Relaxed structures from a DFT study of F on O's site in amorphous In-Ga-Zn oxide (In:Ga:Zn = 2:1:1)

They can include metastable forms and reference structures, such as a clean host or a free molecule. Learned potentials proposed many of the starting structures, and made any amorphous part.

A periodic cell (FGa18In36O98Zn18, charge +1), relaxed in r2SCAN:
171
Lattice="13.0015 0 0 0 13.0015 0 0 0 13.0015" pbc="T T T"
O 0.472 0.424 0.03
O 3.196 1.705 0.033
O 12.069 6.333 0.099
Zn 7.222 2.847 0.162
In 2.794 3.698 0.188
O 0.754 4.175 0.268
Ga 2.158 12.63 0.403
In 9.56 12.626 0.41
O 7.823 6.267 0.452
O 6.649 0.96 0.573
In 1.113 6.419 0.568
O 11.265 11.408 0.554
Ga 7.801 8.117 0.713
In 3.843 8.6 0.739
O 9.571 8.726 0.66
O 5.643 3.98 0.83
O 4.435 10.611 0.759
Ga 9.222 5.176 0.943
O 3.142 5.626 0.947
O 5.454 7.37 1.037
Zn 4.758 1.346 1.087
O 1.868 8.302 1.166
O 11.383 3.563 1.333
O 1.127 11.279 1.419
Ga 10.018 2.401 1.49
O 8.481 3.555 1.646
O 12.127 8.672 1.707
In 12.501 12.668 1.84
O 3.298 12.996 1.848
Ga 0.783 9.528 1.94
O 8.875 11.442 2.013
In 10.454 9.935 2.127
O 10.56 0.735 2.172
O 2.445 3.297 2.305
In 0.213 3.573 2.344
O 10.026 5.94 2.399
O 7.314 8.781 2.418
Zn 6.896 0.671 2.59
O 0.979 5.685 2.677
Zn 7.246 10.644 2.698
In 4.181 11.289 2.737
O 0.418 1.387 2.769
O 5.501 2.034 2.826
Ga 2.879 5.072 2.793
Zn 2.483 1.455 2.902
In 6.164 4.044 2.883
Zn 11.331 7.274 2.876
In 5.659 7.557 3.145
O 4.14 9.067 3.109
O 6.081 12.006 3.261
O 4.626 5.593 3.433
O 11.545 11.383 3.465
O 7.34 5.603 3.682
O 10.057 8.637 3.808
O 0.899 9.469 3.788
In 9.674 12.397 3.791
O 8.332 1.02 3.887
Ga 9.156 5.324 3.877
O 9.919 3.681 4.313
O 3.241 1.121 4.583
Zn 8.31 9.085 4.646
Zn 5.046 1.683 4.74
O 12.867 3.437 4.679
O 2.431 4.691 4.681
In 0.937 6.324 4.702
O 11.888 6.531 4.692
O 8.286 11.076 4.708
O 3.435 11.325 4.674
In 12.859 1.27 4.789
Ga 12.9 10.649 4.826
O 0.684 12.338 4.837
In 2.796 9.358 4.878
Ga 9.15 2.19 5.002
O 5.919 3.512 5.061
O 6.569 8.005 5.057
F 10.75 0.962 5.163
O 2.575 7.353 5.266
Zn 11.414 4.573 5.365
In 4.368 4.895 5.495
Zn 6.707 11.908 5.476
Ga 2.466 12.719 5.478
O 9.363 6.157 5.554
Zn 7.35 6.316 5.616
In 10.676 7.995 5.823
O 5.873 0.498 6.024
O 11.799 9.796 6.055
O 1.27 1.455 6.258
In 1.479 3.573 6.329
O 1.435 10.238 6.44
O 8.826 8.754 6.557
O 8.643 2.361 6.697
Zn 6.929 3.345 6.713
O 3.59 3.374 6.745
O 0.974 5.746 6.801
O 3.886 9.056 6.765
In 5.904 8.754 6.911
O 4.802 6.247 7.02
O 7.364 5.233 7.226
O 6.705 10.681 7.164
O 11.257 4.574 7.299
In 2.851 7.021 7.339
O 3.006 12.602 7.35
In 4.951 0.69 7.846
In 9.366 5.511 7.827
In 8.941 10.373 7.78
O 10.728 7.171 7.928
In 12.876 10.329 7.867
In 2.97 10.535 7.965
O 9.457 12.339 7.998
O 12.63 12.492 8.024
In 1.287 0.829 8.255
O 6.422 2.305 8.26
O 0.499 2.909 8.266
In 12.606 6.054 8.326
In 8.27 1.053 8.356
Ga 3.771 3.605 8.537
O 2.551 4.991 8.777
O 10.933 10.164 8.799
O 3.455 1.778 8.906
In 6.101 6.005 8.857
O 6.134 8.057 8.85
In 11.478 3.205 8.958
Ga 11.054 12.654 8.955
O 6.492 12.787 9.007
O 10.418 1.424 9.089
O 12.924 8.016 9.063
Ga 6.295 10.963 9.125
O 2.953 7.721 9.273
O 1.408 10.406 9.342
O 4.56 10.419 9.292
O 9.578 4.091 9.43
Ga 11.112 8.413 9.36
O 5.215 4.242 9.464
O 7.874 10.039 9.607
O 8.067 6.26 9.744
Zn 1.229 3.754 9.898
Ga 6.394 2.892 10.115
O 12.542 4.816 10.052
Zn 4.635 8.518 10.094
O 1.252 1.226 10.336
Zn 8.066 8.12 10.347
O 7.978 1.726 10.383
In 3.123 5.893 10.587
In 1.425 8.704 10.582
Ga 8.707 4.9 10.832
O 10.086 7.981 10.769
O 11.64 12.607 10.795
In 3.284 1.374 10.996
Zn 9.825 1.869 11.021
O 5.059 6.529 10.994
O 5.351 1.703 11.083
O 2.779 3.756 11.087
O 11.742 2.488 11.252
O 5.931 11.355 11.309
Ga 12.799 0.964 11.411
In 6.809 0.248 11.464
O 7.155 4.065 11.485
O 1.622 6.855 11.578
O 3.538 9.203 11.638
O 12.68 9.326 11.684
Zn 7.714 10.417 11.658
Zn 12.068 11.059 11.791
O 8.547 12.079 11.753
O 3.04 12.306 11.802
Ga 4.254 10.92 11.902
O 7.214 8.671 12.057
In 11.949 4.398 12.242
O 9.86 4.809 12.248
In 11.217 8.089 12.554
In 5.868 5.742 12.748
O 9.381 1.652 12.9

A periodic cell (FGa18In36O98Zn18, charge +1), relaxed in HSE06:
171
Lattice="13.0015 0 0 0 13.0015 0 0 0 13.0015" pbc="T T T"
O 0.473 0.426 0.027
O 3.214 1.728 0.022
O 12.096 6.342 0.076
Zn 7.199 2.883 0.177
In 2.755 3.692 0.183
O 0.741 4.185 0.267
Ga 2.148 12.618 0.406
In 9.581 12.597 0.395
O 7.812 6.275 0.485
O 11.281 11.4 0.548
O 6.646 0.993 0.571
In 1.123 6.418 0.573
Ga 7.85 8.122 0.736
In 3.824 8.613 0.709
O 9.618 8.696 0.678
O 4.391 10.612 0.768
O 5.675 4.029 0.862
Ga 9.21 5.17 0.947
O 3.129 5.595 0.95
Zn 4.752 1.352 1.096
O 5.394 7.376 1.062
O 1.874 8.297 1.18
O 11.403 3.549 1.324
Ga 10.044 2.381 1.448
O 1.11 11.28 1.404
O 8.521 3.528 1.61
O 12.143 8.67 1.719
In 12.497 12.674 1.83
O 3.287 12.999 1.842
Ga 0.791 9.53 1.94
O 8.905 11.42 1.994
In 10.482 9.929 2.128
O 10.565 0.722 2.159
O 2.426 3.294 2.305
In 0.214 3.577 2.343
O 10.028 5.916 2.404
O 7.302 8.783 2.412
Zn 6.889 0.692 2.596
O 0.981 5.682 2.682
Zn 7.265 10.659 2.696
In 4.176 11.296 2.74
O 0.398 1.387 2.766
O 5.49 2.049 2.836
Ga 2.875 5.065 2.791
Zn 2.462 1.447 2.903
In 6.124 4.059 2.914
Zn 11.318 7.269 2.881
In 5.632 7.599 3.148
O 4.131 9.089 3.144
O 6.07 12.013 3.215
O 4.617 5.613 3.45
O 11.542 11.39 3.457
O 7.357 5.548 3.702
O 10.069 8.642 3.806
O 0.916 9.515 3.779
In 9.674 12.393 3.757
O 8.351 1.01 3.877
Ga 9.168 5.302 3.885
O 9.92 3.669 4.347
O 3.193 1.129 4.6
Zn 5.007 1.678 4.743
O 12.876 3.445 4.665
O 2.435 4.701 4.68
In 0.934 6.292 4.71
O 11.898 6.533 4.702
Zn 8.325 9.095 4.662
O 8.264 11.085 4.659
O 3.428 11.334 4.665
In 12.867 1.288 4.782
Ga 12.9 10.671 4.809
O 0.671 12.361 4.845
In 2.781 9.374 4.888
Ga 9.162 2.167 5.005
O 5.883 3.511 5.08
O 6.573 8 5.06
F 10.764 0.957 5.157
O 2.489 7.393 5.325
Zn 11.421 4.567 5.374
In 4.352 4.891 5.505
O 9.374 6.16 5.549
Zn 6.701 11.903 5.481
Ga 2.455 12.702 5.484
Zn 7.363 6.306 5.603
In 10.696 7.998 5.816
O 5.826 0.476 6.017
O 11.835 9.785 6.039
O 1.225 1.482 6.28
In 1.473 3.571 6.338
O 1.445 10.3 6.437
O 8.88 8.783 6.55
O 8.609 2.305 6.683
Zn 6.928 3.342 6.718
O 3.562 3.395 6.761
O 0.964 5.696 6.804
O 3.872 9.07 6.761
In 5.873 8.746 6.896
O 4.788 6.244 7.007
O 6.722 10.646 7.141
O 7.38 5.234 7.23
O 11.251 4.556 7.307
In 2.85 7.011 7.352
O 2.991 12.619 7.357
In 4.945 0.701 7.847
In 9.374 5.509 7.825
In 8.963 10.355 7.816
In 12.877 10.364 7.842
O 10.738 7.152 7.917
In 2.966 10.55 7.96
O 9.456 12.321 8.046
O 12.632 12.503 8.039
In 1.283 0.845 8.259
O 6.417 2.297 8.261
O 0.499 2.914 8.3
In 12.601 6.027 8.314
In 8.255 1.034 8.358
Ga 3.771 3.616 8.549
O 2.568 5.012 8.795
O 6.102 8.039 8.816
O 10.956 10.123 8.774
O 3.467 1.79 8.914
In 6.116 6.004 8.852
In 11.483 3.214 8.978
Ga 11.06 12.686 8.959
O 6.487 12.773 8.959
O 10.418 1.441 9.075
O 12.934 7.955 9.074
Ga 6.298 10.958 9.071
O 2.95 7.713 9.272
Ga 11.14 8.385 9.346
O 1.399 10.365 9.313
O 4.57 10.425 9.255
O 9.587 4.108 9.43
O 5.235 4.246 9.444
O 7.853 10.021 9.601
O 8.064 6.262 9.756
Zn 1.23 3.794 9.9
Ga 6.394 2.881 10.111
O 12.534 4.829 10.054
Zn 4.624 8.532 10.067
O 1.271 1.179 10.335
O 7.973 1.699 10.371
Zn 8.112 8.107 10.396
In 3.141 5.9 10.6
In 1.412 8.68 10.559
Ga 8.704 4.893 10.831
O 10.118 7.987 10.767
O 11.644 12.617 10.791
In 3.287 1.375 10.997
Zn 9.831 1.846 11.003
O 5.065 6.513 11.018
O 5.351 1.685 11.063
O 2.774 3.771 11.09
O 11.763 2.499 11.239
O 5.906 11.387 11.315
Ga 12.811 0.971 11.406
In 6.812 0.259 11.492
O 7.166 4.043 11.475
O 1.669 6.875 11.601
O 3.553 9.221 11.625
Zn 7.654 10.425 11.638
O 12.688 9.324 11.67
Zn 12.086 11.064 11.788
O 8.518 12.071 11.779
O 3.036 12.316 11.812
Ga 4.245 10.935 11.913
O 7.25 8.666 12.088
In 11.94 4.403 12.247
O 9.86 4.839 12.25
In 11.244 8.088 12.545
In 5.859 5.78 12.783
O 9.445 1.601 12.874

A periodic cell (FGa18In36O98Zn18, charge -1), relaxed in r2SCAN:
171
Lattice="13.0015 0 0 0 13.0015 0 0 0 13.0015" pbc="T T T"
O 0.485 0.393 0.016
O 3.228 1.663 0.033
O 12.09 6.347 0.032
In 2.738 3.639 0.13
Zn 7.308 2.849 0.182
O 0.746 4.197 0.263
O 7.739 6.28 0.433
Ga 2.184 12.624 0.401
In 1.149 6.41 0.506
O 9.519 8.76 0.616
O 11.244 11.481 0.574
In 9.532 12.709 0.562
O 6.664 0.966 0.653
Ga 7.729 8.138 0.674
In 3.862 8.669 0.723
O 4.513 10.654 0.739
O 3.299 5.569 0.766
O 5.718 3.92 0.888
Ga 9.161 5.237 0.946
O 5.468 7.443 1.014
O 1.884 8.325 1.044
Zn 4.789 1.408 1.144
O 11.41 3.611 1.327
O 1.167 11.287 1.428
Ga 10.043 2.465 1.54
O 12.11 8.689 1.631
O 8.502 3.606 1.693
Ga 0.782 9.521 1.845
O 3.339 -0.001 1.865
In 12.522 12.755 1.889
In 10.418 9.955 2.079
O 10.586 0.797 2.167
O 2.528 3.295 2.25
O 8.952 11.54 2.214
In 0.241 3.532 2.359
O 10.031 6.017 2.355
O 7.308 8.833 2.393
O 1.181 5.761 2.584
Zn 6.971 0.698 2.738
Ga 2.998 5.1 2.675
In 4.225 11.304 2.731
O 0.466 1.405 2.783
Zn 2.4 1.403 2.816
Zn 7.337 10.684 2.829
O 5.531 2.023 2.92
In 6.222 4.048 2.943
Zn 11.393 7.314 2.862
In 5.68 7.61 3.132
O 4.167 9.121 3.064
O 11.684 11.225 3.309
O 6.093 12.023 3.336
O 4.721 5.66 3.357
O 7.457 5.559 3.694
O 0.947 9.294 3.697
O 10.08 8.682 3.811
Ga 9.293 5.339 3.881
O 8.447 1.05 3.999
In 9.837 12.386 4.106
O 9.996 3.688 4.284
O 0.129 3.884 4.54
O 2.609 4.609 4.537
O 11.942 6.62 4.594
Ga 12.754 10.347 4.601
O 3.261 11.358 4.583
O 3.039 1.285 4.662
In 0.964 6.118 4.712
Zn 8.354 9.052 4.671
Zn 4.954 1.791 4.792
In 2.822 9.288 4.801
O 8.25 11.038 4.789
O 6.615 7.961 5.038
Ga 9.281 2.229 5.12
O 5.819 3.634 5.099
O 2.783 7.202 5.068
O 0.634 11.82 5.251
In 1.799 2.907 5.496
Zn 11.527 4.215 5.493
In 4.319 5.13 5.536
Zn 6.661 11.909 5.511
Ga 2.299 12.7 5.467
O 9.385 6.133 5.588
Zn 7.382 6.25 5.573
In 12.055 0.119 5.839
In 10.71 7.877 5.825
O 5.712 0.478 5.982
F 11.057 2.09 6.007
O 11.826 9.676 6.04
O 0.949 1.143 6.199
O 3.565 3.352 6.648
O 8.834 8.693 6.582
O 4.087 9.214 6.599
O 8.509 2.394 6.724
Zn 6.834 3.379 6.725
O 1.601 9.406 6.743
O 0.919 6.292 6.827
In 6.01 8.684 6.929
O 4.709 6.383 7.131
O 7.324 5.263 7.242
In 2.692 7.396 7.22
O 6.725 10.662 7.186
O 11.269 4.611 7.347
O 2.925 12.533 7.317
In 8.909 10.378 7.711
In 12.933 10.13 7.834
In 4.912 0.695 7.851
In 9.348 5.514 7.851
O 9.413 12.342 7.94
O 12.492 12.441 7.886
O 10.705 7.176 7.984
In 3.027 10.483 7.971
In 1.268 0.782 8.282
O 6.361 2.316 8.274
In 8.241 1.075 8.383
O 0.362 2.684 8.417
Ga 3.592 3.604 8.442
In 12.633 6.081 8.366
O 3.376 1.753 8.85
O 2.356 4.936 8.766
O 10.933 10.222 8.756
In 11.406 3.149 8.938
In 6.039 5.99 8.882
O 6.196 8.062 8.913
O 6.475 12.794 8.938
Ga 10.975 12.512 8.998
O 12.861 8.102 9.139
Ga 6.316 10.979 9.137
O 10.359 1.332 9.156
O 2.967 7.779 9.257
O 4.583 10.416 9.322
O 1.405 10.492 9.337
O 9.514 4.042 9.423
O 5.061 4.226 9.405
Ga 11.04 8.459 9.367
O 7.919 10.089 9.606
O 8.045 6.238 9.749
Zn 1.128 3.722 9.859
Ga 6.295 2.895 10.106
O 12.457 4.809 10.057
Zn 4.649 8.495 10.118
Zn 7.991 8.121 10.316
O 1.278 0.946 10.359
O 7.926 1.715 10.412
In 3.084 5.86 10.481
In 1.436 8.754 10.589
Ga 8.647 4.861 10.834
O 10.029 8.077 10.792
O 11.659 12.54 10.765
In 3.249 1.351 10.977
O 2.693 3.659 11.042
O 5.013 6.484 10.995
O 5.305 1.658 11.058
Zn 9.797 1.813 11.057
O 11.731 2.442 11.294
O 5.984 11.392 11.276
Ga 12.789 0.92 11.398
O 7.078 4.045 11.458
O 1.628 6.851 11.514
In 6.814 0.282 11.562
O 3.564 9.232 11.634
Zn 7.795 10.448 11.645
O 12.73 9.351 11.761
O 3.078 12.286 11.815
Ga 4.313 10.937 11.877
Zn 12.089 11.075 11.886
O 8.569 12.126 11.873
O 7.172 8.727 12.021
In 11.913 4.39 12.248
O 9.809 4.829 12.252
In 11.21 8.106 12.55
In 5.697 5.711 12.834
O 9.311 1.741 12.941

A periodic cell (FGa18In36O98Zn18, charge -1), relaxed in HSE06:
171
Lattice="13.0015 0 0 0 13.0015 0 0 0 13.0015" pbc="T T T"
O 0.486 0.392 0.003
O 3.246 1.691 0.028
O 12.113 6.36 0.014
In 2.717 3.643 0.133
Zn 7.29 2.883 0.193
O 0.744 4.215 0.261
Ga 2.175 12.613 0.399
O 7.713 6.288 0.476
In 1.156 6.414 0.513
O 6.659 1.003 0.647
O 9.551 8.736 0.637
O 11.257 11.476 0.565
In 9.555 12.691 0.562
Ga 7.766 8.142 0.699
In 3.842 8.7 0.707
O 4.474 10.673 0.742
O 3.297 5.55 0.777
O 5.738 3.972 0.917
Ga 9.144 5.239 0.952
O 5.405 7.46 1.048
O 1.885 8.327 1.057
Zn 4.785 1.418 1.153
O 11.434 3.601 1.315
O 1.154 11.289 1.409
Ga 10.069 2.451 1.492
O 12.12 8.697 1.628
O 8.54 3.584 1.655
Ga 0.783 9.527 1.847
O 3.325 0.007 1.856
In 12.521 12.761 1.876
O 10.598 0.793 2.148
In 10.441 9.958 2.078
O 8.98 11.528 2.208
O 2.515 3.303 2.253
In 0.247 3.536 2.357
O 10.036 5.992 2.364
O 7.289 8.84 2.39
O 1.183 5.762 2.587
Zn 6.965 0.713 2.74
Ga 2.993 5.105 2.681
In 4.215 11.324 2.735
O 0.456 1.411 2.755
Zn 2.384 1.406 2.812
Zn 7.35 10.701 2.821
O 5.53 2.042 2.927
Zn 11.374 7.322 2.858
In 6.185 4.069 2.971
In 5.647 7.656 3.144
O 4.159 9.159 3.085
O 11.694 11.235 3.299
O 6.083 12.03 3.298
O 4.717 5.685 3.379
O 7.485 5.49 3.723
O 0.96 9.336 3.692
O 10.08 8.697 3.802
Ga 9.317 5.311 3.894
O 8.463 1.032 3.98
In 9.84 12.373 4.102
O 10.004 3.666 4.314
O 0.139 3.88 4.538
O 2.607 4.622 4.541
O 11.978 6.682 4.587
Ga 12.759 10.367 4.596
O 3.253 11.375 4.582
O 3.017 1.296 4.663
In 0.964 6.125 4.715
Zn 8.365 9.069 4.692
Zn 4.94 1.788 4.793
In 2.809 9.31 4.806
O 8.23 11.049 4.759
O 6.615 7.957 5.046
Ga 9.274 2.202 5.113
O 5.79 3.636 5.12
O 2.751 7.233 5.073
O 0.634 11.842 5.244
In 1.801 2.913 5.492
Zn 11.543 4.128 5.521
In 4.305 5.124 5.55
Zn 6.65 11.895 5.524
Ga 2.296 12.709 5.476
O 9.412 6.138 5.582
Zn 7.412 6.253 5.563
In 12.059 0.109 5.84
In 10.73 7.888 5.813
O 5.668 0.453 5.977
F 11.039 2.063 6.024
O 11.846 9.681 6.032
O 0.937 1.163 6.208
O 8.894 8.713 6.574
O 4.066 9.228 6.597
O 8.476 2.332 6.701
O 3.533 3.368 6.658
Zn 6.841 3.384 6.734
O 0.936 6.269 6.833
O 1.594 9.42 6.75
In 5.965 8.662 6.924
O 4.706 6.389 7.113
O 7.349 5.266 7.243
In 2.68 7.41 7.212
O 6.744 10.61 7.17
O 2.903 12.538 7.325
O 11.276 4.592 7.355
In 9.367 5.511 7.844
In 12.924 10.121 7.835
In 8.924 10.352 7.752
In 4.911 0.704 7.851
O 12.49 12.441 7.883
O 10.716 7.153 7.98
In 3.008 10.493 7.972
O 9.41 12.315 7.988
In 1.266 0.796 8.279
O 6.362 2.303 8.272
In 8.229 1.048 8.375
O 0.353 2.676 8.447
In 12.636 6.066 8.351
Ga 3.6 3.605 8.451
O 10.941 10.175 8.748
O 2.374 4.93 8.791
O 3.388 1.756 8.851
In 6.05 5.983 8.875
O 6.171 8.041 8.894
O 6.47 12.768 8.87
In 11.414 3.162 8.966
Ga 10.986 12.55 8.991
O 10.361 1.351 9.136
O 12.866 8.068 9.134
Ga 6.31 10.965 9.097
O 2.954 7.768 9.248
O 4.583 10.408 9.286
O 1.394 10.464 9.332
O 9.528 4.064 9.422
O 5.09 4.222 9.382
Ga 11.053 8.426 9.367
O 7.893 10.066 9.609
O 8.031 6.231 9.763
Zn 1.131 3.734 9.867
Ga 6.304 2.874 10.099
O 12.465 4.824 10.056
Zn 4.629 8.497 10.097
O 1.293 0.933 10.352
O 7.926 1.665 10.393
Zn 8.007 8.101 10.357
In 3.086 5.864 10.488
In 1.419 8.734 10.572
Ga 8.649 4.856 10.834
O 10.045 8.064 10.795
O 11.663 12.558 10.754
In 3.252 1.364 10.981
O 5.309 1.632 11.031
Zn 9.801 1.787 11.039
O 5.003 6.457 11.02
O 2.697 3.659 11.052
O 11.748 2.458 11.283
O 5.961 11.419 11.263
Ga 12.802 0.933 11.387
O 7.107 3.998 11.444
O 1.664 6.87 11.536
In 6.817 0.288 11.593
O 3.575 9.25 11.626
Zn 7.743 10.452 11.631
O 12.716 9.349 11.73
O 3.077 12.304 11.819
Ga 4.304 10.954 11.878
Zn 12.098 11.083 11.874
O 8.534 12.111 11.921
O 7.191 8.718 12.053
In 11.909 4.404 12.255
O 9.809 4.866 12.256
In 11.224 8.106 12.546
O 9.358 1.697 12.915
In 5.656 5.754 12.883

A periodic cell (Ga18In36O99Zn18), relaxed in r2SCAN:
171
Lattice="13.0015 0 0 0 13.0015 0 0 0 13.0015" pbc="T T T"
O 0.454 0.418 0.05
O 3.182 1.716 0.05
O 12.09 6.378 0.08
Zn 7.275 2.878 0.15
In 2.739 3.699 0.163
O 0.742 4.231 0.299
Ga 2.155 12.654 0.403
In 9.568 12.694 0.436
O 7.743 6.297 0.451
In 1.149 6.446 0.535
O 6.624 1 0.59
O 11.273 11.474 0.613
Ga 7.738 8.153 0.685
In 3.853 8.684 0.713
O 9.535 8.736 0.65
O 4.526 10.663 0.746
O 3.284 5.624 0.814
O 5.701 3.96 0.866
Ga 9.16 5.254 0.963
O 5.468 7.474 1.018
Zn 4.753 1.44 1.105
O 1.881 8.358 1.09
O 11.409 3.572 1.335
Ga 10.008 2.46 1.516
O 1.137 11.322 1.461
O 8.488 3.613 1.681
O 12.105 8.721 1.682
O 3.309 0.024 1.857
Ga 0.773 9.552 1.875
In 12.508 12.792 1.931
O 8.854 11.49 2.016
O 10.522 0.771 2.133
In 10.41 9.97 2.095
O 2.502 3.338 2.293
In 0.226 3.555 2.397
O 10.056 5.964 2.395
O 7.317 8.828 2.416
Zn 6.864 0.723 2.619
O 1.167 5.799 2.619
Ga 3 5.145 2.704
Zn 7.238 10.692 2.727
In 4.181 11.329 2.717
O 0.45 1.423 2.837
Zn 2.394 1.434 2.816
O 5.444 2.065 2.874
In 6.231 4.052 2.92
Zn 11.372 7.303 2.874
In 5.645 7.648 3.141
O 4.142 9.161 3.074
O 6.053 12.044 3.296
O 4.749 5.681 3.372
O 11.52 11.38 3.445
O 7.489 5.513 3.72
O 0.886 9.412 3.738
O 10.108 8.689 3.817
In 9.619 12.48 3.804
O 8.279 1.148 3.857
Ga 9.303 5.248 3.902
O 10.088 3.639 4.362
O 0.144 3.876 4.583
O 2.645 4.703 4.576
O 11.932 6.568 4.642
Zn 8.351 9.094 4.622
Ga 12.692 10.462 4.64
O 3.259 11.4 4.594
O 3.057 1.322 4.656
In 1 6.192 4.725
O 8.247 11.086 4.69
Zn 4.994 1.788 4.768
In 2.792 9.354 4.818
O 6.625 7.979 5.028
Ga 9.291 2.132 5.056
O 5.869 3.609 5.082
O 2.773 7.291 5.057
O 10.538 0.743 5.239
O 0.614 11.969 5.205
Zn 11.556 4.528 5.44
In 1.874 2.987 5.48
In 4.412 5.117 5.542
Zn 6.665 11.92 5.473
Ga 2.366 12.749 5.491
O 9.43 6.118 5.591
Zn 7.429 6.289 5.563
In 10.707 7.917 5.832
In 12.304 0.333 6.004
O 5.717 0.477 5.972
O 11.807 9.743 6.077
O 1.1 1.255 6.313
O 8.841 8.738 6.542
O 4.086 9.235 6.611
O 8.633 2.434 6.71
O 3.626 3.37 6.653
Zn 6.931 3.392 6.687
O 1.598 9.498 6.742
O 0.937 6.354 6.837
In 6.019 8.712 6.915
O 4.729 6.406 7.114
O 7.351 5.284 7.229
In 2.737 7.425 7.212
O 6.752 10.69 7.158
O 11.31 4.6 7.35
O 2.959 12.557 7.339
In 8.936 10.393 7.718
In 9.378 5.508 7.843
In 4.959 0.735 7.853
In 12.944 10.13 7.88
O 12.542 12.489 7.941
O 10.721 7.195 7.98
In 3.04 10.505 7.995
O 9.448 12.348 7.968
O 6.414 2.34 8.236
In 1.374 0.812 8.386
In 8.294 1.101 8.354
Ga 3.622 3.638 8.443
In 12.661 6.109 8.379
O 0.374 2.673 8.492
O 2.374 4.953 8.767
O 10.952 10.244 8.79
O 3.409 1.783 8.87
In 6.067 6.016 8.866
O 6.204 8.084 8.897
In 11.441 3.196 9.007
Ga 10.994 12.528 9.037
O 6.506 12.817 8.951
O 10.401 1.359 9.146
Ga 6.335 10.997 9.11
O 12.872 8.131 9.157
O 2.974 7.807 9.255
O 4.609 10.434 9.32
O 9.543 4.073 9.445
O 5.1 4.249 9.388
Ga 11.046 8.469 9.381
O 1.421 10.523 9.368
O 7.922 10.09 9.589
O 8.065 6.264 9.742
Zn 1.157 3.761 9.89
Ga 6.337 2.931 10.077
O 12.49 4.859 10.085
Zn 4.664 8.52 10.117
Zn 8 8.139 10.318
O 1.313 0.983 10.442
O 7.947 1.757 10.376
In 3.094 5.898 10.483
In 1.457 8.781 10.613
Ga 8.668 4.906 10.845
O 10.04 8.089 10.806
O 11.677 12.567 10.805
In 3.288 1.408 11.01
O 5.333 1.709 11.041
Zn 9.796 1.869 11.037
O 5.026 6.519 10.989
O 2.724 3.721 11.071
O 11.731 2.486 11.306
O 5.989 11.411 11.286
Ga 12.79 0.968 11.428
O 7.099 4.078 11.449
In 6.825 0.303 11.496
O 1.652 6.885 11.544
O 3.564 9.265 11.632
Zn 7.789 10.469 11.626
O 12.757 9.37 11.799
O 8.595 12.148 11.752
O 3.094 12.327 11.841
Ga 4.32 10.969 11.893
Zn 12.151 11.104 11.918
O 7.192 8.748 12.03
In 11.918 4.422 12.286
O 9.821 4.862 12.27
In 11.22 8.13 12.562
In 5.715 5.751 12.823
O 9.306 1.741 12.913
